Relaxed structures: RbTlS

In RbTlS, every Rb atom was replaced by Na or K. Each began in the structure of RbTlS, and the atoms and the lattice relaxed within its symmetry.

RbTlS (P3m1), relaxed in r2SCAN (VASP):
{"group": "P3m1", "cell": {"a": 4.338, "c": 6.36}, "sites": [["Rb", "1b", "1/3", "2/3", 0.0089], ["S", "1a", 0, 0, 0.6951], ["Tl", "1c", "2/3", "1/3", 0.4719]]}

RbTlS (P3m1), relaxed in PBEsol (VASP):
{"group": "P3m1", "cell": {"a": 4.279, "c": 6.293}, "sites": [["Rb", "1b", "1/3", "2/3", 0.0088], ["S", "1a", 0, 0, 0.6953], ["Tl", "1c", "2/3", "1/3", 0.4718]]}

RbTlS (P3m1), relaxed in LDA (Quantum ESPRESSO):
{"group": "P3m1", "cell": {"a": 4.178, "c": 6.157}, "sites": [["Rb", "1b", "1/3", "2/3", 0.014], ["S", "1a", 0, 0, 0.6952], ["Tl", "1c", "2/3", "1/3", 0.4667]]}

RbTlS (P3m1), relaxed in r2SCAN0 (VASP):
{"group": "P3m1", "cell": {"a": 4.29, "c": 6.424}, "sites": [["Rb", "1b", "1/3", "2/3", 0.008], ["S", "1a", 0, 0, 0.6947], ["Tl", "1c", "2/3", "1/3", 0.4732]]}

RbTlS (P3m1), relaxed in PBEsol+D3 (SIESTA):
{"group": "P3m1", "cell": {"a": 4.278, "c": 6.215}, "sites": [["Rb", "1b", "1/3", "2/3", 0.015], ["S", "1a", 0, 0, 0.6951], ["Tl", "1c", "2/3", "1/3", 0.4658]]}

NaTlS (P3m1), relaxed in PBEsol (VASP):
{"group": "P3m1", "cell": {"a": 4.034, "c": 5.624}, "sites": [["Na", "1b", "1/3", "2/3", 0.9881], ["S", "1a", 0, 0, 0.7327], ["Tl", "1c", "2/3", "1/3", 0.4551]]}

NaTlS (P3m1), relaxed in LDA (Quantum ESPRESSO):
{"group": "P3m1", "cell": {"a": 3.95, "c": 5.484}, "sites": [["Na", "1b", "1/3", "2/3", 0.9955], ["S", "1a", 0, 0, 0.7316], ["Tl", "1c", "2/3", "1/3", 0.4489]]}

NaTlS (P3m1), relaxed in r2SCAN0 (VASP):
{"group": "P3m1", "cell": {"a": 4.041, "c": 5.709}, "sites": [["Na", "1b", "1/3", "2/3", 0.982], ["S", "1a", 0, 0, 0.7355], ["Tl", "1c", "2/3", "1/3", 0.4585]]}

NaTlS (P3m1), relaxed in HSE06 (VASP):
{"group": "P3m1", "cell": {"a": 4.122, "c": 5.79}, "sites": [["Na", "1b", "1/3", "2/3", 0.9713], ["S", "1a", 0, 0, 0.7392], ["Tl", "1c", "2/3", "1/3", 0.4654]]}

NaTlS (P3m1), relaxed in PBEsol+D3 (SIESTA):
{"group": "P3m1", "cell": {"a": 4.046, "c": 5.453}, "sites": [["Na", "1b", "1/3", "2/3", 0.9945], ["S", "1a", 0, 0, 0.7363], ["Tl", "1c", "2/3", "1/3", 0.4452]]}

KTlS (P3m1), relaxed in PBEsol (VASP):
{"group": "P3m1", "cell": {"a": 4.2, "c": 6.094}, "sites": [["K", "1b", "1/3", "2/3", 0.0045], ["S", "1a", 0, 0, 0.7045], ["Tl", "1c", "2/3", "1/3", 0.4669]]}

KTlS (P3m1), relaxed in LDA (Quantum ESPRESSO):
{"group": "P3m1", "cell": {"a": 4.096, "c": 5.928}, "sites": [["K", "1b", "1/3", "2/3", 0.0106], ["S", "1a", 0, 0, 0.7047], ["Tl", "1c", "2/3", "1/3", 0.4606]]}

KTlS (P3m1), relaxed in r2SCAN0 (VASP):
{"group": "P3m1", "cell": {"a": 4.212, "c": 6.192}, "sites": [["K", "1b", "1/3", "2/3", 0.0038], ["S", "1a", 0, 0, 0.704], ["Tl", "1c", "2/3", "1/3", 0.4681]]}

KTlS (P3m1), relaxed in HSE06 (VASP):
{"group": "P3m1", "cell": {"a": 4.28, "c": 6.218}, "sites": [["K", "1b", "1/3", "2/3", 0.9982], ["S", "1a", 0, 0, 0.7056], ["Tl", "1c", "2/3", "1/3", 0.4721]]}

KTlS (P3m1), relaxed in PBEsol+D3 (SIESTA):
{"group": "P3m1", "cell": {"a": 4.203, "c": 6.012}, "sites": [["K", "1b", "1/3", "2/3", 0.0093], ["S", "1a", 0, 0, 0.7057], ["Tl", "1c", "2/3", "1/3", 0.4609]]}

KTlS (P3m1), held on the lattice of RbTlS, relaxed in r2SCAN (VASP):
{"group": "P3m1", "cell": {"a": 4.338, "c": 6.36}, "sites": [["K", "1b", "1/3", "2/3", 0.9921], ["S", "1a", 0, 0, 0.7073], ["Tl", "1c", "2/3", "1/3", 0.4765]]}

KTlS (P3m1), held on the lattice of RbTlS, relaxed in PBEsol (VASP):
{"group": "P3m1", "cell": {"a": 4.279, "c": 6.293}, "sites": [["K", "1b", "1/3", "2/3", 0.9935], ["S", "1a", 0, 0, 0.7063], ["Tl", "1c", "2/3", "1/3", 0.4762]]}

KTlS (P3m1), held on the lattice of RbTlS, relaxed in LDA (Quantum ESPRESSO):
{"group": "P3m1", "cell": {"a": 4.178, "c": 6.157}, "sites": [["K", "1b", "1/3", "2/3", 0.9999], ["S", "1a", 0, 0, 0.7057], ["Tl", "1c", "2/3", "1/3", 0.4703]]}

KTlS (P3m1), held on the lattice of RbTlS, relaxed in r2SCAN0 (VASP):
{"group": "P3m1", "cell": {"a": 4.289, "c": 6.427}, "sites": [["K", "1b", "1/3", "2/3", 0.9917], ["S", "1a", 0, 0, 0.7063], ["Tl", "1c", "2/3", "1/3", 0.4779]]}

KTlS (P3m1), held on the lattice of RbTlS, relaxed in HSE06 (VASP):
{"group": "P3m1", "cell": {"a": 4.36, "c": 6.416}, "sites": [["K", "1b", "1/3", "2/3", 0.9863], ["S", "1a", 0, 0, 0.7082], ["Tl", "1c", "2/3", "1/3", 0.4814]]}

KTlS (P3m1), held on the lattice of RbTlS, relaxed in PBEsol+D3 (SIESTA):
{"group": "P3m1", "cell": {"a": 4.278, "c": 6.214}, "sites": [["K", "1b", "1/3", "2/3", 0.999], ["S", "1a", 0, 0, 0.7069], ["Tl", "1c", "2/3", "1/3", 0.4699]]}
